Relaxed structures from a DFT study of an N dangling bond (backed by three Ga) near the interface of Al2O3 on GaN(0001)

They can include metastable forms and reference structures, such as a clean host or a free molecule. Learned potentials proposed many of the starting structures, and made any amorphous part.

A reaction's end (Al52Ga75H6N75O79), relaxed in HSE06:
287
Lattice="11.4785 0 0 -0.4415 11.47 0 -0.3313 -0.3754 23.6772" pbc="T T T"
N 7.866 5.508 0.048
N 0.787 10.098 0.045
N 8.736 2.463 0.12
N 2.522 4.021 0.073
N 10.956 4.795 0.129
N 6.534 0.184 0.242
N 0.333 1.7 0.2
N 4.746 6.276 0.177
N 6.95 8.572 0.162
N 3.899 9.373 0.194
N 10.039 7.846 0.294
N 9.152 10.899 0.285
N 1.683 7.096 0.389
Ga 5.156 1.496 0.677
Ga 2.156 2.206 0.705
Ga 7.352 3.749 0.676
Ga 10.47 3.018 0.778
Ga 4.308 4.479 0.756
Ga 1.223 5.252 0.826
Ga 9.578 6.015 0.809
Ga 6.559 6.762 0.777
Ga 5.66 9.844 0.837
Ga 2.54 10.636 0.751
Ga 10.962 11.351 0.804
Ga 8.296 0.739 0.859
Ga 3.497 7.59 0.864
Ga 0.323 8.385 0.873
Ga 8.675 9.097 0.892
N 5.182 1.453 2.668
N 2.111 2.213 2.676
N 10.498 2.984 2.728
N 7.393 3.739 2.678
N 4.304 4.501 2.719
N 6.53 6.797 2.737
N 2.537 10.631 2.716
N 10.95 11.387 2.746
N 8.286 0.701 2.784
N 1.225 5.267 2.765
N 9.613 6.026 2.759
N 3.447 7.576 2.793
N 0.341 8.349 2.801
N 8.718 9.102 2.813
N 5.644 9.868 2.772
Ga 3.43 0.947 3.346
Ga 5.638 3.226 3.336
Ga 6.505 0.197 3.373
Ga 0.351 1.709 3.363
Ga 8.723 2.495 3.375
Ga 2.548 3.984 3.372
Ga 10.938 4.759 3.398
Ga 7.84 5.508 3.364
Ga 4.767 6.279 3.374
Ga 1.67 7.055 3.401
Ga 10.049 7.814 3.406
Ga 6.952 8.579 3.412
Ga 3.868 9.373 3.391
Ga 0.792 10.128 3.418
Ga 9.177 10.894 3.405
N 6.516 0.189 5.322
N 3.422 0.943 5.306
N 0.346 1.7 5.321
N 8.738 2.477 5.33
N 5.642 3.23 5.296
N 2.54 3.989 5.328
N 10.94 4.755 5.349
N 7.847 5.523 5.316
N 4.76 6.294 5.324
N 1.662 7.049 5.35
N 3.865 9.366 5.337
N 10.057 7.813 5.352
N 6.964 8.594 5.353
N 0.782 10.115 5.357
N 9.183 10.888 5.351
Ga 4.315 4.504 5.933
Ga 11.388 -0.076 5.999
Ga 8.287 0.688 5.965
Ga 5.184 1.454 5.951
Ga 2.102 2.206 5.979
Ga 10.507 2.969 5.983
Ga 7.404 3.744 5.954
Ga 1.223 5.266 5.992
Ga 9.608 6.029 5.973
Ga 6.531 6.801 5.957
Ga 3.431 7.573 5.957
Ga 0.342 8.327 5.992
Ga 8.742 9.099 5.981
Ga 5.634 9.877 5.965
Ga 2.543 10.638 5.983
N 8.292 0.674 7.917
N 5.174 1.455 7.897
N 2.095 2.203 7.938
N 10.518 2.956 7.942
N 7.412 3.744 7.903
N 4.312 4.514 7.875
N 9.606 6.024 7.921
N 6.541 6.818 7.899
N 3.426 7.577 7.905
N 0.346 8.316 7.944
N 8.763 9.095 7.929
N 5.632 9.886 7.91
N 2.531 10.633 7.928
N -0.076 -0.091 7.952
N 1.216 5.264 7.962
Ga 8.736 2.458 8.539
Ga 5.633 3.238 8.506
Ga 2.57 3.982 8.543
Ga 4.768 6.303 8.491
Ga 6.976 8.621 8.518
Ga 3.863 9.368 8.54
Ga 6.51 0.207 8.556
Ga 3.422 0.936 8.584
Ga 0.347 1.673 8.63
Ga 10.904 4.752 8.58
Ga 7.842 5.532 8.559
Ga 1.676 7.06 8.576
Ga 10.065 7.792 8.586
Ga 0.788 10.087 8.614
Ga 9.192 10.884 8.58
N 5.63 3.258 10.43
N 4.782 6.322 10.413
N 6.988 8.671 10.448
N 6.487 0.253 10.502
N 3.398 0.929 10.537
N 8.741 2.461 10.474
N 2.6 3.979 10.502
N 7.813 5.536 10.519
N 10.07 7.756 10.538
N 3.853 9.379 10.479
N 9.217 10.889 10.526
N 0.344 1.638 10.624
N 10.876 4.747 10.553
N 1.698 7.032 10.559
N 0.802 10.02 10.577
Ga 7.391 3.722 11.047
Ga 1.224 5.219 11.002
Ga 10.475 2.932 11.14
Ga 4.376 4.559 11.07
Ga 6.512 6.874 11.068
Ga 3.491 7.591 11.081
Ga 8.773 9.112 11.089
Ga 5.631 9.927 11.06
Ga 8.281 0.678 11.166
Ga 5.146 1.524 11.164
Ga 2.122 2.217 11.197
Ga 2.538 10.615 11.204
Ga 9.534 6.024 11.27
Ga 0.339 8.238 11.251
Ga -0.51 11.271 11.293
H 8.322 0.644 12.706
O 1.101 5.029 12.832
O 6.589 7.392 12.83
O 4.792 1.935 12.938
O 7.314 3.367 12.868
O 4.765 4.776 12.918
O 3.89 7.513 12.88
O 9.079 8.962 12.917
O 5.33 10.001 12.874
O 1.84 2.457 13.034
O 10.397 3.002 13.075
O 9.035 6.137 13.129
O -0.244 10.703 13.088
O 2.556 10.835 13.088
O 0.229 7.848 13.16
Al 5.602 3.302 13.739
Al 8.146 7.674 13.659
Al 0.514 3.588 13.784
Al 5.3 8.39 13.8
Al 8.724 2.899 13.877
Al 4.037 6.079 13.907
Al 0.84 6.374 13.937
Al 4.162 10.897 13.937
Al 10.573 9.199 14.063
Al 1.131 11.129 14.3
Al 2.847 2.389 14.513
O 8.66 1.33 14.747
O 2.437 6.198 14.748
O -0.287 5.224 14.816
O 6.971 8.626 14.843
Al 9.341 5.738 14.907
O 5.538 0.469 15.005
O 4.127 3.572 14.993
O 4.254 9.424 14.968
O 5.088 6.869 15.052
O 9.645 7.626 15.094
O 3.051 0.738 15.211
O 0.422 0.777 15.166
O 6.658 2.973 15.215
O 8.97 4.021 15.167
O 0.709 9.619 15.228
O 9.448 10.245 15.207
O 1.364 3.134 15.346
Al 10.15 0.499 15.36
Al 7.028 1.171 15.58
O 7.526 5.944 15.652
Al 7.968 9.64 15.929
Al 6.506 7.328 16.113
Al 7.467 4.22 16.274
Al 4.506 0.836 16.492
Al 2.427 6.49 16.496
O 7.264 11.094 16.546
Al 0.633 1.965 16.622
Al -0.157 5.062 16.619
Al 4.356 3.943 16.716
Al 4.072 9.159 16.655
O 10.336 1.433 16.833
O 2.59 8.215 16.834
O 9.731 5.821 16.933
O 0.747 6.501 16.862
Al 0.973 9.082 16.88
Al 9.615 7.607 17.011
O 7.969 8.276 17.068
O 6.155 1.433 17.194
O 3.822 2.356 17.284
O 5.332 8.062 17.34
O 5.93 4.505 17.36
O 3.24 5.204 17.391
O 10.765 8.898 17.431
O -0.001 3.545 17.484
O 3.978 10.752 17.456
O 8.513 3.814 17.757
Al 9.571 2.454 18.013
Al 7.154 0.364 18.065
O 1.505 1.386 18.113
O 1.541 9.844 18.47
O 8.502 1.183 18.748
Al 9.065 5.353 18.672
Al 3.309 2.315 18.972
O 9.682 7.21 18.962
Al 5.072 7.688 19.052
Al 10.272 9.306 19.11
Al 1.532 -0.026 19.201
Al 5.907 4.636 19.184
O 5.908 10.806 19.246
O 2.141 3.673 19.336
Al 2.959 5.309 19.328
O -0.631 11.017 19.32
Al 0.318 3.469 19.361
O 10.729 4.961 19.388
O 4.672 6.014 19.387
O 1.699 6.643 19.399
O 3.743 8.817 19.417
O 8.683 10.119 19.366
Al 4.092 10.652 19.354
O 10.568 2.201 19.493
O 3.389 0.595 19.595
Al 1.939 8.443 19.637
Al 9.863 0.507 19.68
O 4.82 3.271 19.665
O 7.55 5.202 19.697
Al -0.226 6.659 19.785
O 6.475 8.122 19.949
Al 7.109 9.703 19.875
O 0.1 8.471 20.078
O 1.574 -0.276 21.139
O 0.534 3.646 21.299
O 3.15 5.059 21.258
O 3.976 10.622 21.326
O 9.315 0.636 21.412
O 6.713 2.069 21.361
O 3.402 2.272 21.543
O 5.831 4.77 21.534
O 10.59 6.278 21.493
O 2.031 8.675 21.457
Al 5.235 2.948 21.55
O 8.945 3.837 21.586
Al 7.611 5.142 21.645
H 1.684 6.167 21.571
O 7.235 9.772 21.644
Al 3.161 0.451 21.678
H 0.977 6.277 21.745
O 7.964 6.94 21.74
O 4.81 7.64 21.749
O 10.021 9.267 21.744
Al 0.469 9.602 21.772
Al 8.326 2.126 21.91
Al 2.24 3.632 21.855
Al 10.579 4.497 21.924
Al 6.6 8.092 21.898
Al 4.512 5.886 21.995
Al 3.652 9.009 22.014
Al 9.571 7.542 22.148
Al 8.761 10.486 22.143
H 6.24 -0.222 22.9
H -0.022 1.302 22.858
H 1.381 6.76 23.054
N 3.088 0.519 23.657
N 5.254 2.879 23.656

A reaction's end (Al52Ga75H6N75O79), relaxed in HSE06:
287
Lattice="11.4785 0 0 -0.4415 11.47 0 -0.3313 -0.3754 23.6772" pbc="T T T"
N 7.866 5.508 0.048
N 0.787 10.098 0.045
N 8.736 2.463 0.12
N 2.522 4.021 0.072
N 10.956 4.795 0.129
N 6.535 0.184 0.242
N 0.333 1.7 0.2
N 4.745 6.276 0.178
N 6.95 8.572 0.162
N 3.899 9.373 0.195
N 10.039 7.846 0.295
N 9.152 10.899 0.285
N 1.683 7.096 0.389
Ga 5.156 1.496 0.677
Ga 2.156 2.207 0.704
Ga 7.352 3.749 0.676
Ga 10.47 3.018 0.778
Ga 4.308 4.479 0.756
Ga 1.224 5.252 0.825
Ga 9.578 6.015 0.809
Ga 6.559 6.762 0.778
Ga 5.66 9.845 0.838
Ga 2.539 10.636 0.751
Ga 10.962 11.351 0.804
Ga 8.296 0.739 0.859
Ga 3.497 7.59 0.865
Ga 0.323 8.385 0.873
Ga 8.675 9.097 0.892
N 5.182 1.453 2.668
N 2.111 2.213 2.675
N 10.499 2.984 2.728
N 7.393 3.739 2.678
N 4.303 4.501 2.719
N 6.53 6.797 2.737
N 2.537 10.631 2.716
N 10.95 11.387 2.746
N 8.286 0.701 2.784
N 1.225 5.267 2.764
N 9.613 6.026 2.759
N 3.447 7.576 2.793
N 0.341 8.349 2.801
N 8.718 9.102 2.813
N 5.644 9.868 2.772
Ga 3.43 0.947 3.346
Ga 5.638 3.226 3.336
Ga 6.505 0.197 3.373
Ga 0.351 1.709 3.363
Ga 8.723 2.495 3.375
Ga 2.548 3.984 3.372
Ga 10.938 4.759 3.398
Ga 7.84 5.508 3.364
Ga 4.767 6.279 3.374
Ga 1.67 7.055 3.401
Ga 10.049 7.814 3.406
Ga 6.952 8.579 3.412
Ga 3.868 9.373 3.391
Ga 0.792 10.128 3.418
Ga 9.177 10.894 3.405
N 6.516 0.189 5.321
N 3.422 0.943 5.306
N 0.346 1.7 5.32
N 8.739 2.477 5.33
N 5.642 3.231 5.296
N 2.54 3.989 5.328
N 10.94 4.755 5.349
N 7.847 5.523 5.316
N 4.76 6.294 5.324
N 1.662 7.049 5.35
N 3.865 9.366 5.337
N 10.057 7.813 5.352
N 6.964 8.594 5.353
N 0.782 10.116 5.357
N 9.183 10.888 5.351
Ga 4.315 4.504 5.933
Ga 11.388 -0.076 5.998
Ga 8.287 0.688 5.965
Ga 5.184 1.454 5.951
Ga 2.102 2.206 5.978
Ga 10.507 2.969 5.982
Ga 7.404 3.744 5.954
Ga 1.223 5.266 5.992
Ga 9.608 6.029 5.973
Ga 6.531 6.801 5.957
Ga 3.431 7.573 5.957
Ga 0.343 8.327 5.992
Ga 8.742 9.099 5.981
Ga 5.634 9.877 5.965
Ga 2.543 10.638 5.983
N 8.292 0.674 7.916
N 5.174 1.455 7.896
N 2.095 2.203 7.937
N 10.518 2.956 7.941
N 7.412 3.744 7.902
N 4.312 4.514 7.874
N 9.606 6.024 7.921
N 6.541 6.818 7.899
N 3.426 7.577 7.905
N 0.346 8.316 7.944
N 8.763 9.096 7.928
N 5.632 9.886 7.91
N 2.532 10.633 7.928
N -0.076 -0.091 7.952
N 1.216 5.264 7.962
Ga 8.736 2.458 8.538
Ga 5.633 3.238 8.505
Ga 2.57 3.982 8.543
Ga 4.768 6.303 8.49
Ga 6.977 8.621 8.517
Ga 3.863 9.368 8.539
Ga 6.511 0.207 8.555
Ga 3.422 0.936 8.584
Ga 0.348 1.673 8.63
Ga 10.904 4.752 8.58
Ga 7.842 5.532 8.559
Ga 1.676 7.06 8.576
Ga 10.065 7.792 8.585
Ga 0.789 10.087 8.614
Ga 9.193 10.884 8.579
N 5.63 3.258 10.43
N 4.782 6.322 10.412
N 6.988 8.671 10.447
N 6.487 0.253 10.502
N 3.398 0.929 10.536
N 8.741 2.461 10.473
N 2.6 3.979 10.502
N 7.813 5.536 10.519
N 10.07 7.756 10.538
N 3.853 9.379 10.478
N 9.217 10.89 10.526
N 0.344 1.638 10.624
N 10.876 4.748 10.553
N 1.698 7.032 10.559
N 0.802 10.02 10.576
Ga 7.391 3.722 11.046
Ga 1.224 5.219 11.002
Ga 10.475 2.932 11.139
Ga 4.376 4.559 11.069
Ga 6.512 6.874 11.067
Ga 3.491 7.591 11.08
Ga 8.774 9.112 11.089
Ga 5.631 9.927 11.059
Ga 8.281 0.679 11.166
Ga 5.146 1.524 11.163
Ga 2.122 2.217 11.196
Ga 2.538 10.616 11.203
Ga 9.534 6.024 11.269
Ga 0.339 8.238 11.251
Ga -0.509 11.272 11.293
H 8.323 0.647 12.705
O 1.101 5.028 12.831
O 6.589 7.393 12.829
O 4.793 1.933 12.937
O 7.314 3.367 12.867
O 4.764 4.775 12.917
O 3.89 7.513 12.879
O 9.08 8.962 12.916
O 5.331 10.002 12.873
O 1.84 2.456 13.034
O 10.397 3.002 13.074
O 9.035 6.137 13.128
O -0.244 10.703 13.088
O 2.556 10.835 13.088
O 0.229 7.848 13.159
Al 5.602 3.301 13.738
Al 8.147 7.675 13.658
Al 0.514 3.587 13.782
Al 5.3 8.391 13.8
Al 8.724 2.899 13.875
Al 4.038 6.079 13.906
Al 0.841 6.374 13.936
Al 4.162 10.898 13.936
Al 10.573 9.199 14.063
Al 1.131 11.128 14.3
Al 2.847 2.389 14.513
O 8.659 1.33 14.746
O 2.438 6.197 14.747
O -0.286 5.225 14.816
O 6.971 8.627 14.842
Al 9.341 5.738 14.906
O 5.538 0.468 15.005
O 4.127 3.572 14.993
O 4.254 9.425 14.967
O 5.087 6.869 15.052
O 9.645 7.626 15.094
O 3.052 0.738 15.211
O 0.423 0.777 15.168
O 6.657 2.973 15.215
O 8.969 4.022 15.165
O 0.709 9.618 15.228
O 9.448 10.246 15.207
O 1.364 3.134 15.344
Al 10.15 0.5 15.36
Al 7.028 1.171 15.58
O 7.526 5.945 15.652
Al 7.968 9.641 15.928
Al 6.506 7.329 16.112
Al 7.466 4.221 16.273
Al 4.506 0.836 16.492
Al 2.428 6.491 16.495
O 7.264 11.094 16.546
Al 0.633 1.967 16.623
Al -0.156 5.065 16.62
Al 4.356 3.943 16.715
Al 4.072 9.16 16.654
O 10.335 1.438 16.831
O 2.591 8.216 16.834
O 9.731 5.821 16.933
O 0.748 6.505 16.86
Al 0.973 9.08 16.88
Al 9.614 7.607 17.01
O 7.969 8.277 17.068
O 6.155 1.433 17.194
O 3.821 2.356 17.285
O 5.332 8.062 17.34
O 5.93 4.505 17.359
O 3.239 5.204 17.39
O 10.764 8.899 17.43
O 0.005 3.548 17.484
O 3.978 10.752 17.456
O 8.513 3.815 17.757
Al 9.567 2.453 18.014
Al 7.153 0.363 18.065
O 1.504 1.386 18.114
O 1.54 9.843 18.47
O 8.501 1.182 18.748
Al 9.065 5.353 18.672
Al 3.31 2.315 18.973
O 9.682 7.211 18.962
Al 5.072 7.688 19.052
Al 10.272 9.306 19.11
Al 1.532 -0.026 19.201
Al 5.907 4.636 19.183
O 5.907 10.805 19.246
O 2.142 3.673 19.337
Al 2.96 5.309 19.328
O -0.632 11.017 19.32
Al 0.319 3.469 19.36
O 10.729 4.961 19.387
O 4.672 6.014 19.386
O 1.699 6.643 19.398
O 3.743 8.817 19.417
O 8.683 10.118 19.367
Al 4.091 10.652 19.354
O 10.567 2.202 19.491
O 3.389 0.595 19.595
Al 1.939 8.442 19.638
Al 9.863 0.506 19.681
O 4.821 3.271 19.665
O 7.55 5.202 19.696
Al -0.227 6.659 19.786
O 6.475 8.122 19.949
Al 7.109 9.703 19.876
O 0.1 8.471 20.078
O 1.574 -0.276 21.14
O 0.534 3.646 21.298
O 3.15 5.06 21.259
O 3.976 10.622 21.326
O 9.316 0.636 21.412
O 6.713 2.068 21.361
O 3.402 2.273 21.543
O 5.831 4.77 21.534
O 10.588 6.278 21.493
O 2.031 8.676 21.457
Al 5.235 2.948 21.551
O 8.945 3.836 21.586
Al 7.611 5.142 21.646
H 1.683 6.168 21.569
O 7.235 9.772 21.645
Al 3.161 0.451 21.678
H 0.976 6.28 21.745
O 7.963 6.94 21.74
O 4.81 7.64 21.75
O 10.021 9.267 21.744
Al 0.468 9.602 21.772
Al 8.325 2.126 21.91
Al 2.239 3.632 21.854
Al 10.579 4.497 21.924
Al 6.6 8.092 21.899
Al 4.512 5.886 21.996
Al 3.652 9.009 22.015
Al 9.57 7.542 22.148
Al 8.761 10.486 22.144
H 6.24 -0.222 22.9
H -0.022 1.302 22.858
H 1.382 6.761 23.054
N 3.088 0.52 23.657
N 5.254 2.879 23.656
